Relaxed structures from a DFT study of O at the asymmetric 82° grain boundary (-1 3 -2)/(-1 0 1) in C54 TiSi2

They can include metastable forms and reference structures, such as a clean host or a free molecule. Learned potentials proposed many of the starting structures, and made any amorphous part.

A form of the boundary (O8Si120Ti60), relaxed in r2SCAN:
188
Lattice="8.2465 0 -0.0014 0.0123 9.7648 -0.0006 2.3091 1.7654 32.3384" pbc="T T T"
Si 5.509 6.396 0.493
Ti 8.259 6.408 0.53
Si 3.46 8.829 0.514
Ti 6.189 8.846 0.548
Si 2.749 6.417 0.566
Si 0.678 8.865 0.564
Si 3.456 2.061 1.514
Ti 6.204 2.087 1.538
Si 1.408 4.509 1.503
Ti 4.142 4.516 1.548
Si 0.699 2.089 1.562
Si 6.861 4.549 1.551
Si 7.59 0.22 2.57
Si 4.803 0.264 2.627
Si 1.419 7.557 2.559
Ti 4.137 7.564 2.62
Si 6.856 7.584 2.641
Ti 2.08 0.237 2.663
Si 7.614 3.193 3.501
Si 5.522 5.596 3.531
Ti 2.124 3.24 3.607
Si 4.841 3.214 3.643
Si 2.749 5.699 3.625
Ti 8.26 5.684 3.599
Si 3.503 1.383 4.715
Ti 6.242 1.401 4.703
Ti 8.3 8.746 4.659
Si 5.438 8.797 4.67
Si 0.696 1.458 4.755
Si 2.739 8.769 4.834
Si 6.677 6.903 5.329
Si 0.62 4.233 5.498
Si 3.612 4.313 5.498
Si 1.428 6.711 5.471
Ti 6.244 4.468 5.865
Ti 4.099 6.901 5.923
Si 7.644 2.475 6.736
Ti 2.135 2.663 6.808
Si 6.86 9.987 6.847
Si 4.827 2.597 6.926
Si 1.517 9.883 6.859
Ti 4.183 9.873 6.872
Si 8.06 7.949 7.031
Si 1.902 5.192 7.372
O 6.705 5.215 7.68
O 3.31 6.072 7.73
O 4.447 8.107 7.744
Ti 6.327 3.732 8.813
Ti 8.045 6.085 8.801
Ti 6.208 8.491 8.843
Si 2.759 1.121 8.869
Si 5.628 1.221 8.922
Ti 8.303 1.296 8.887
Si 3.606 3.496 8.943
Si 3.603 7.202 8.943
Si 0.817 3.726 9.011
Si 0.979 8.573 9.025
O 5.134 6.669 9.561
Ti 2.189 2.58 10.935
Ti 4.286 5.027 10.909
Si 1.506 5.063 10.925
Ti 4.205 9.916 10.912
Si 7.631 2.507 11.003
Si 4.967 2.574 11.012
Si 7.06 4.95 10.985
Si 7.658 7.441 10.973
Ti 2.19 7.484 10.978
Si 7.019 9.844 10.954
Si 1.47 9.916 10.993
Si 4.921 7.51 11.155
Si 3.515 1.402 13.034
Ti 6.3 1.409 13.04
Si 2.901 3.85 13.031
Ti 8.365 3.859 13.024
Si 3.512 6.275 13.043
Ti 6.307 6.299 13.034
Ti 8.375 8.727 13.04
Si 9.082 1.413 13.07
Si 5.58 3.857 13.075
Si 9.097 6.287 13.051
Si 2.921 8.733 13.069
Si 5.631 8.768 13.141
Si 1.459 2.689 15.131
Ti 4.237 2.689 15.12
Si 7.032 2.678 15.13
Ti 2.19 5.123 15.128
Si 4.967 5.123 15.134
Si 7.655 5.117 15.13
Si 1.464 7.564 15.126
Ti 4.247 7.565 15.124
Si 7.043 7.56 15.135
Ti 2.192 10.012 15.131
Si 7.658 10.001 15.133
Si 4.956 10.016 15.15
Si 2.904 1.527 17.206
Si 5.606 1.513 17.188
Ti 8.37 1.516 17.208
Si 3.519 3.968 17.203
Ti 6.315 3.963 17.215
Si 9.098 3.964 17.213
Si 2.908 6.411 17.209
Si 5.595 6.405 17.205
Ti 8.373 6.405 17.211
Ti 6.325 8.839 17.219
Si 9.103 8.839 17.208
Si 3.53 8.851 17.209
Si 4.931 2.761 19.197
Ti 2.188 2.801 19.299
Si 7.641 2.795 19.27
Si 1.466 5.242 19.288
Ti 4.255 5.229 19.305
Si 7.051 5.253 19.296
Ti 2.198 7.67 19.315
Si 4.982 7.671 19.264
Si 7.661 7.678 19.308
Si 1.48 10.115 19.269
Ti 4.262 10.119 19.299
Si 7.047 10.127 19.305
Si 5.641 4.019 21.184
Si 9.093 1.612 21.346
Si 2.932 9.021 21.336
Si 5.595 8.954 21.327
Ti 6.357 1.612 21.427
Si 3.543 1.684 21.385
Ti 8.372 4.044 21.361
Si 2.904 4.087 21.366
Ti 6.277 6.501 21.43
Si 9.056 6.465 21.414
Si 3.502 6.579 21.353
Ti 8.373 8.948 21.404
O 5.429 4.859 22.778
Si 9.584 2.955 23.314
Si 9.745 7.803 23.328
Si 6.959 4.326 23.396
Si 6.956 8.032 23.396
Si 4.934 10.307 23.417
Ti 4.355 3.037 23.496
Ti 2.517 5.444 23.538
Ti 4.235 7.796 23.526
Ti 2.26 10.233 23.452
Si 7.804 10.407 23.47
O 6.116 3.422 24.595
O 7.252 5.456 24.609
O 3.857 6.314 24.658
Si 8.66 6.336 24.967
Si 2.503 3.579 25.308
Si 5.735 8.931 25.413
Si 3.702 1.541 25.492
Si 9.045 1.646 25.48
Ti 6.379 1.656 25.467
Ti 8.427 8.866 25.531
Si 2.918 9.054 25.603
Ti 6.464 4.627 26.416
Ti 4.319 7.061 26.474
Si 6.951 7.216 26.841
Si 9.942 7.295 26.84
Si 9.135 4.817 26.868
Si 3.885 4.625 27.01
Si 7.823 2.759 27.505
Ti 4.321 10.128 27.636
Si 7.059 10.145 27.624
Si 9.866 10.07 27.584
Si 5.124 2.731 27.669
Ti 2.263 2.782 27.68
Ti 2.302 5.844 28.739
Si 7.813 5.83 28.714
Si 5.722 8.314 28.695
Ti 8.439 8.288 28.732
Si 5.04 5.932 28.807
Si 2.948 8.335 28.838
Si 3.706 3.944 29.698
Ti 6.425 3.964 29.719
Si 5.76 11.264 29.712
Ti 8.482 11.291 29.676
Si 9.143 3.971 29.78
Si 2.973 11.308 29.768
Si 3.702 6.979 30.788
Ti 6.421 7.012 30.791
Si 9.155 7.019 30.836
Ti 4.359 9.441 30.801
Si 9.863 9.439 30.777
Si 7.106 9.468 30.825
Ti 4.374 2.682 31.791
Si 7.102 2.7 31.825
Si 9.884 2.663 31.775
Ti 2.303 5.121 31.809
Si 5.053 5.132 31.846
Si 7.813 5.111 31.773

A form of the boundary (O8Si120Ti60), relaxed in r2SCAN:
188
Lattice="8.2465 0 0.001 0.0123 9.7648 0.0031 2.2548 1.8801 32.3681" pbc="T T T"
Si 5.499 6.403 0.495
Ti 8.255 6.412 0.541
Si 3.463 8.83 0.522
Si 2.755 6.418 0.576
Si 0.675 8.869 0.565
Ti 6.186 8.853 0.55
Si 3.461 2.052 1.517
Ti 6.198 2.084 1.529
Si 1.417 4.498 1.486
Ti 4.139 4.508 1.544
Si 6.847 4.545 1.531
Si 0.7 2.086 1.552
Si 7.584 0.233 2.571
Si 4.809 0.272 2.648
Si 1.425 7.567 2.56
Ti 4.138 7.575 2.637
Si 6.852 7.597 2.64
Ti 2.081 0.249 2.683
Si 7.606 3.18 3.477
Si 5.514 5.592 3.519
Ti 8.247 5.661 3.522
Ti 2.127 3.234 3.611
Si 2.774 5.678 3.62
Si 4.836 3.217 3.661
Ti 6.251 1.411 4.718
Si 5.445 8.819 4.707
Ti 8.302 8.787 4.658
Si 3.52 1.388 4.782
Si 0.7 1.487 4.784
Si 2.759 8.779 4.841
Si 1.373 6.728 5.307
Si 6.713 6.912 5.259
Si 0.6 4.237 5.46
Si 3.614 4.306 5.533
Ti 6.224 4.504 5.872
Ti 4.098 6.9 5.852
Si 7.617 2.523 6.768
Ti 2.129 2.699 6.893
Si 1.541 9.875 6.866
Si 6.885 10.008 6.869
Si 4.821 2.582 6.974
Si 8.12 7.95 7.024
Ti 4.231 9.807 6.966
Si 1.663 5.275 7.316
O 2.901 6.408 7.473
O 6.668 5.315 7.674
O 4.684 7.836 7.873
Ti 6.278 3.83 8.844
Ti 7.97 6.145 8.822
Si 2.717 0.961 8.894
Si 5.641 1.26 8.948
Ti 8.299 1.347 8.904
Si 3.583 3.635 8.881
Si 3.677 6.896 8.896
Ti 6.283 8.597 8.888
Si 0.747 3.801 9.024
O 4.34 5.219 8.986
Si 0.958 8.617 9.064
Ti 2.195 2.646 10.874
Si 4.942 2.631 10.939
Ti 4.211 10.005 10.928
Si 7.606 2.592 11.009
Si 7.027 5.039 11.004
Si 1.454 5.113 10.95
Ti 4.246 5.081 11.036
Ti 2.241 7.508 10.955
Si 7.575 7.487 10.968
Si 7.034 9.937 10.983
Si 1.481 9.956 11.027
Si 4.981 7.591 11.055
Si 3.502 1.462 13.044
Si 2.88 3.891 13.049
Ti 8.344 3.925 13.036
Ti 8.354 8.786 13.049
Ti 6.283 1.469 13.054
Si 9.061 1.482 13.082
Si 5.544 3.916 13.085
Si 3.511 6.369 13.078
Ti 6.284 6.36 13.059
Si 9.083 6.356 13.066
Si 2.904 8.791 13.071
Si 5.577 8.809 13.1
Ti 4.212 2.749 15.136
Si 7.003 2.739 15.142
Si 1.438 2.751 15.148
Ti 2.164 5.186 15.142
Si 7.632 5.18 15.144
Si 1.451 7.633 15.138
Ti 4.228 7.636 15.15
Si 7.019 7.627 15.145
Ti 2.175 10.08 15.139
Si 7.638 10.066 15.139
Si 4.945 5.187 15.153
Si 4.949 10.08 15.156
Si 2.88 1.589 17.228
Si 5.568 1.575 17.211
Ti 8.342 1.575 17.228
Si 3.499 4.028 17.222
Ti 6.29 4.019 17.217
Si 9.067 4.022 17.229
Si 2.886 6.475 17.223
Si 5.573 6.469 17.214
Ti 8.354 6.469 17.226
Si 3.515 8.916 17.225
Ti 6.306 8.906 17.231
Si 9.08 8.904 17.219
Si 4.94 2.846 19.267
Ti 2.164 2.869 19.319
Si 7.614 2.864 19.297
Si 1.435 5.299 19.302
Ti 4.234 5.295 19.309
Si 7.007 5.286 19.289
Ti 2.174 7.73 19.331
Si 4.974 7.739 19.283
Si 7.638 7.764 19.319
Si 1.457 10.174 19.285
Ti 4.235 10.186 19.313
Si 7.015 10.193 19.324
Si 9.036 1.699 21.341
Si 5.537 4.064 21.312
Ti 6.271 6.574 21.331
Si 3.484 1.718 21.384
Ti 6.307 1.65 21.44
Ti 8.277 4.147 21.412
Si 2.942 4.168 21.399
Si 9.064 6.542 21.417
Si 3.491 6.616 21.363
Si 5.576 9.024 21.428
Si 2.911 9.063 21.358
Ti 8.323 9.01 21.494
Si 9.559 3.038 23.303
Si 9.77 7.854 23.343
O 6.177 6.436 23.381
Si 4.877 10.395 23.42
Ti 4.235 3.058 23.479
Si 6.841 4.759 23.472
Ti 2.547 5.51 23.545
Ti 4.239 7.825 23.523
Si 6.935 8.02 23.486
Ti 2.219 10.308 23.463
Si 7.801 10.694 23.473
O 5.834 3.819 24.495
O 3.849 6.34 24.693
O 7.616 5.248 24.894
Si 8.855 6.38 25.051
Si 2.398 3.706 25.343
Ti 6.287 1.848 25.401
Si 5.696 9.073 25.394
Si 3.632 1.647 25.499
Si 8.976 1.78 25.502
Ti 8.388 8.956 25.474
Si 2.9 9.132 25.599
Ti 6.42 4.755 26.515
Ti 4.293 7.152 26.495
Si 6.903 7.349 26.835
Si 9.918 7.418 26.908
Si 3.805 4.743 27.108
Si 9.145 4.927 27.06
Si 7.758 2.876 27.526
Ti 4.266 10.244 27.65
Si 9.818 10.169 27.583
Si 6.998 10.267 27.585
Si 5.073 2.836 27.66
Ti 2.215 2.868 27.709
Si 7.744 5.977 28.747
Si 5.681 8.438 28.706
Ti 2.271 5.994 28.845
Si 5.004 6.064 28.848
Ti 8.39 8.421 28.756
Si 2.912 8.475 28.89
Si 3.665 4.058 29.727
Ti 6.38 4.081 29.73
Si 5.709 11.383 29.719
Ti 8.437 11.406 29.684
Si 9.093 4.088 29.807
Si 2.934 11.422 29.796
Si 3.671 7.11 30.836
Ti 6.378 7.147 30.824
Ti 4.32 9.571 30.838
Si 7.057 9.603 30.85
Si 9.818 9.569 30.815
Si 9.101 7.157 30.881
Ti 4.331 2.802 31.817
Si 7.055 2.825 31.846
Si 9.842 2.786 31.803
Ti 2.263 5.243 31.826
Si 7.763 5.237 31.792
Si 5.019 5.252 31.872

A form of the boundary (O8Si120Ti60), relaxed in r2SCAN:
188
Lattice="8.2465 0 0.006 0.0123 9.7648 0.0095 1.9961 1.5947 32.4032" pbc="T T T"
Si 5.516 6.387 0.489
Ti 8.258 6.404 0.531
Si 3.461 8.826 0.505
Ti 6.192 8.841 0.543
Si 2.748 6.413 0.562
Si 0.678 8.862 0.56
Si 3.449 2.07 1.522
Ti 6.197 2.092 1.548
Si 1.406 4.506 1.51
Ti 4.144 4.516 1.549
Si 0.686 2.098 1.571
Si 6.864 4.546 1.556
Si 7.585 0.222 2.573
Si 4.79 0.269 2.618
Si 1.424 7.556 2.554
Ti 4.143 7.562 2.602
Si 6.877 7.571 2.628
Ti 2.068 0.246 2.651
Si 7.604 3.205 3.528
Si 5.518 5.598 3.538
Ti 2.106 3.245 3.635
Si 4.821 3.217 3.648
Si 2.75 5.698 3.616
Ti 8.281 5.681 3.613
Si 5.476 8.793 4.623
Si 3.482 1.384 4.73
Ti 6.224 1.404 4.71
Ti 8.3 8.739 4.664
Si 0.678 1.453 4.772
Si 2.736 8.776 4.791
Si 6.721 6.881 5.309
Si 1.492 6.737 5.496
Si 0.595 4.278 5.559
Si 3.608 4.34 5.557
Ti 4.142 6.891 5.665
Ti 6.206 4.481 5.9
Si 7.613 2.471 6.763
Ti 2.098 2.668 6.812
Ti 4.153 9.796 6.834
Si 1.484 9.903 6.811
Si 4.775 2.546 6.938
Si 6.825 9.956 6.859
Si 8.038 7.913 7.061
Si 2.088 5.234 7.422
O 4.482 7.827 7.514
O 6.539 5.213 7.745
Si 3.539 6.773 8.416
Si 2.717 1.104 8.825
Ti 6.229 3.671 8.827
Ti 7.959 6.018 8.778
Ti 6.049 8.405 8.826
Si 5.526 1.139 8.917
Ti 8.242 1.209 8.896
Si 3.478 3.541 8.917
Si 0.698 3.653 9.001
O 2.493 7.818 9.122
Si 0.884 8.511 9.08
O 4.704 6.524 9.575
Ti 2.077 2.516 10.933
Si 7.461 7.378 10.933
Ti 4.077 9.866 10.939
Si 4.855 2.502 10.998
Si 7.514 2.454 10.994
Ti 4.131 4.928 10.962
Si 6.915 4.897 10.989
Si 1.375 4.987 10.956
Si 6.898 9.79 10.95
Ti 1.995 7.423 11.117
Si 1.302 9.859 11.056
Si 4.791 7.45 11.166
Ti 8.222 3.786 13.039
Ti 6.15 6.236 13.041
Si 3.385 1.34 13.065
Ti 6.17 1.343 13.055
Si 8.937 1.347 13.113
Si 2.762 3.784 13.061
Si 5.431 3.785 13.092
Si 3.348 6.224 13.072
Si 8.934 6.213 13.102
Si 2.771 8.688 13.118
Ti 8.222 8.651 13.058
Si 5.484 8.701 13.174
Si 1.321 2.626 15.165
Ti 4.097 2.623 15.156
Si 6.882 2.602 15.155
Si 7.511 5.037 15.156
Ti 2.048 5.057 15.164
Si 4.825 5.058 15.159
Si 1.328 7.5 15.159
Ti 4.109 7.499 15.166
Si 6.896 7.482 15.157
Si 4.819 9.949 15.176
Si 7.517 9.923 15.156
Ti 2.053 9.953 15.171
Si 5.46 1.442 17.224
Ti 8.226 1.438 17.229
Si 2.762 1.468 17.244
Si 3.383 3.909 17.243
Ti 6.169 3.892 17.235
Si 8.951 3.891 17.241
Si 5.454 6.333 17.241
Ti 8.231 6.334 17.236
Si 2.767 6.354 17.244
Si 3.397 8.788 17.245
Ti 6.182 8.768 17.245
Si 8.958 8.765 17.235
Si 4.795 2.69 19.226
Ti 2.057 2.739 19.342
Si 7.507 2.703 19.283
Si 1.345 5.178 19.298
Si 6.931 5.167 19.328
Si 4.847 7.606 19.309
Si 7.517 7.607 19.34
Si 1.342 10.044 19.288
Ti 4.108 10.048 19.345
Si 6.894 10.051 19.335
Ti 4.128 5.155 19.36
Ti 2.057 7.605 19.361
Si 5.488 3.941 21.234
Si 8.977 1.532 21.344
Ti 8.284 3.968 21.284
Si 3.381 1.601 21.45
Si 8.904 6.404 21.445
Si 3.364 6.494 21.411
Ti 6.147 6.463 21.439
Si 2.765 8.937 21.406
Si 5.424 8.889 21.402
Ti 6.201 1.525 21.462
Si 2.817 4.013 21.467
Ti 8.202 8.875 21.468
O 5.575 4.867 22.825
Si 9.394 2.88 23.32
O 7.786 3.573 23.278
Si 9.581 7.738 23.399
Si 6.801 7.85 23.483
Ti 2.037 10.182 23.504
Si 4.753 10.251 23.483
Ti 4.23 2.986 23.574
Ti 2.319 5.373 23.623
Ti 4.05 7.72 23.573
Si 7.562 10.287 23.575
Si 6.74 4.618 23.984
O 3.74 6.178 24.655
O 5.797 3.564 24.886
Si 8.191 6.157 24.978
Si 2.241 3.478 25.339
Si 3.454 1.434 25.541
Si 5.503 8.845 25.463
Si 8.795 1.487 25.589
Ti 6.126 1.595 25.566
Ti 8.181 8.723 25.589
Si 2.665 8.92 25.638
Ti 4.073 6.91 26.501
Ti 6.136 4.5 26.735
Si 6.671 7.05 26.843
Si 9.684 7.113 26.841
Si 8.786 4.654 26.905
Si 3.557 4.51 27.091
Si 7.543 2.614 27.609
Si 9.601 9.938 27.628
Ti 1.979 2.652 27.736
Ti 4.055 9.987 27.69
Si 6.797 10.007 27.67
Si 4.802 2.598 27.777
Ti 1.998 5.709 28.787
Si 7.528 5.693 28.784
Ti 8.173 8.146 28.766
Si 5.457 8.174 28.752
Si 4.76 5.793 28.862
Si 2.675 8.186 28.873
Ti 8.21 11.145 29.749
Si 3.402 3.819 29.772
Ti 6.136 3.829 29.798
Si 8.855 3.835 29.846
Si 5.488 11.122 29.782
Si 2.694 11.169 29.827
Si 3.414 6.845 30.844
Si 9.593 9.293 30.83
Ti 6.135 6.875 30.851
Si 8.873 6.885 30.89
Ti 4.082 9.299 30.853
Si 6.83 9.321 30.878
Si 9.601 2.528 31.841
Si 7.531 4.978 31.838
Ti 4.087 2.549 31.858
Si 6.818 2.565 31.895
Ti 2.02 4.987 31.869
Si 4.763 5.004 31.911

A form of the boundary (O8Si120Ti60), relaxed in r2SCAN:
188
Lattice="8.2465 0 -0.0039 0.0123 9.7648 0.0031 2.2786 0.7915 32.2322" pbc="T T T"
Si 2.744 6.404 0.54
Si 5.529 6.373 0.485
Ti 8.264 6.392 0.504
Si 0.687 8.845 0.54
Si 3.466 8.818 0.489
Ti 6.194 8.829 0.52
Si 3.449 2.082 1.525
Si 1.397 4.526 1.542
Si 0.689 2.106 1.593
Ti 6.196 2.104 1.563
Ti 4.14 4.541 1.573
Si 6.873 4.56 1.591
Si 7.591 0.213 2.54
Si 1.417 7.522 2.533
Ti 2.075 0.214 2.614
Si 4.796 0.242 2.588
Ti 4.156 7.534 2.587
Si 6.883 7.553 2.605
Si 4.827 3.249 3.645
Ti 2.077 3.254 3.634
Si 7.592 3.258 3.605
Si 5.535 5.65 3.649
Si 2.739 5.712 3.661
Ti 8.275 5.707 3.708
Si 3.484 1.38 4.612
Ti 6.209 1.406 4.643
Si 5.533 8.715 4.597
Ti 8.316 8.699 4.604
Si 0.668 1.421 4.69
Si 2.755 8.704 4.741
Si 3.505 4.289 5.54
Si 6.801 6.936 5.589
Si 1.497 6.747 5.685
Si 0.698 4.374 5.78
Ti 6.223 4.423 5.865
Ti 4.165 6.857 5.871
Si 1.538 9.857 6.63
Si 7.657 2.409 6.744
Ti 4.194 9.836 6.673
Si 6.84 9.875 6.666
Ti 2.135 2.544 6.808
Si 4.797 2.529 6.927
Si 8.306 8.07 7.298
O 4.126 5.716 7.554
O 4.366 8.069 7.589
Ti 2.16 5.408 7.856
O 6.532 5.193 7.995
Ti 6.146 8.28 8.681
Si 2.713 0.869 8.774
Si 5.594 0.935 8.83
Ti 8.296 0.862 8.783
Si 0.787 3.316 8.938
Si 3.502 3.341 8.928
Ti 6.325 3.318 8.923
Si 8.009 5.543 8.928
Si 5.075 5.615 8.888
O 2.256 7.137 8.871
Si 3.342 8.353 8.887
Si 7.044 9.398 10.825
Ti 2.165 2.119 10.924
Si 4.957 2.116 10.938
Si 7.642 2.058 10.937
Si 7.516 6.938 10.852
Ti 2.16 6.98 10.891
Si 4.929 7.022 10.853
Si 1.392 9.462 10.884
Ti 4.205 9.472 10.88
Si 6.952 4.449 11.045
Si 1.589 4.534 10.995
Ti 4.245 4.538 10.972
Ti 8.337 8.232 12.93
Si 3.494 0.923 13.011
Ti 6.301 0.917 12.968
Si 9.1 0.912 12.995
Si 2.907 3.364 13.03
Ti 8.361 3.371 12.995
Si 3.492 5.809 13.033
Ti 6.269 5.836 12.962
Si 9.04 5.816 13.02
Si 2.878 8.251 12.985
Si 5.545 8.273 12.994
Si 5.555 3.36 13.054
Si 1.444 2.204 15.094
Ti 4.225 2.205 15.095
Si 7.007 2.185 15.075
Si 4.94 4.649 15.09
Si 7.623 4.632 15.08
Ti 2.164 4.65 15.083
Si 1.452 7.095 15.074
Ti 4.228 7.101 15.074
Si 7.013 7.081 15.059
Ti 2.183 9.535 15.077
Si 4.967 9.536 15.077
Si 7.647 9.509 15.056
Si 5.582 5.917 17.143
Ti 8.358 5.916 17.15
Ti 6.297 8.362 17.139
Si 9.079 8.363 17.139
Si 5.555 1.031 17.156
Ti 8.34 1.032 17.156
Si 2.876 1.058 17.177
Si 3.509 3.486 17.174
Ti 6.294 3.465 17.159
Si 9.071 3.471 17.159
Si 2.899 5.935 17.153
Si 3.515 8.381 17.158
Si 4.977 2.293 19.239
Si 7.644 2.315 19.249
Si 1.483 4.75 19.213
Si 7.03 4.757 19.2
Ti 2.161 7.196 19.238
Si 4.967 7.207 19.179
Si 7.616 7.203 19.203
Si 7.029 9.644 19.222
Si 1.422 9.655 19.238
Ti 2.185 2.335 19.303
Ti 4.253 4.731 19.271
Ti 4.221 9.65 19.265
Si 8.933 6.033 21.239
Si 3.57 6.118 21.188
Si 9.13 1.105 21.349
Ti 8.362 3.586 21.342
Ti 6.277 6.028 21.261
Ti 8.358 8.448 21.309
Si 2.88 8.509 21.296
Si 5.565 8.451 21.296
Ti 6.318 1.094 21.353
Si 3.479 1.169 21.408
Si 5.593 3.544 21.381
Si 3.007 3.628 21.381
Si 7.18 2.214 23.346
Si 2.513 5.024 23.305
Si 5.447 4.951 23.345
Ti 4.198 7.249 23.31
Si 7.02 7.225 23.305
Si 9.735 7.25 23.295
O 8.267 3.43 23.362
Si 4.928 9.632 23.403
Ti 2.226 9.705 23.451
Si 7.809 9.698 23.459
Ti 4.376 2.286 23.552
O 3.99 5.373 24.238
Ti 8.362 5.159 24.377
O 6.156 2.498 24.644
O 6.397 4.851 24.679
Si 2.217 2.497 24.935
Si 5.725 8.038 25.306
Ti 8.388 8.022 25.425
Si 2.865 8.158 25.489
Si 3.682 0.691 25.567
Ti 6.328 0.731 25.56
Si 8.984 0.71 25.603
Ti 6.357 3.709 26.362
Ti 4.299 6.143 26.368
Si 9.025 3.819 26.548
Si 9.824 6.193 26.454
Si 3.721 3.63 26.644
Si 7.017 6.277 26.693
Si 7.767 1.863 27.492
Si 9.855 9.146 27.543
Ti 2.207 1.867 27.629
Si 4.989 1.852 27.636
Ti 4.314 9.16 27.59
Si 7.038 9.187 27.621
Ti 2.247 4.859 28.525
Si 4.987 4.917 28.584
Si 7.783 4.855 28.572
Si 2.93 7.309 28.628
Si 5.695 7.318 28.588
Ti 8.445 7.313 28.599
Si 3.639 3.014 29.628
Ti 6.366 3.033 29.647
Si 5.726 10.325 29.645
Ti 8.447 10.352 29.619
Si 9.105 3.045 29.7
Si 2.931 10.353 29.693
Si 3.649 6.007 30.642
Si 9.834 8.46 30.64
Ti 6.383 6.026 30.66
Si 9.126 6.04 30.691
Ti 4.326 8.463 30.67
Si 7.074 8.484 30.708
Ti 4.328 1.737 31.713
Si 7.056 1.749 31.744
Si 9.835 1.722 31.693
Ti 2.258 4.174 31.729
Si 4.993 4.193 31.748
Si 7.778 4.163 31.693
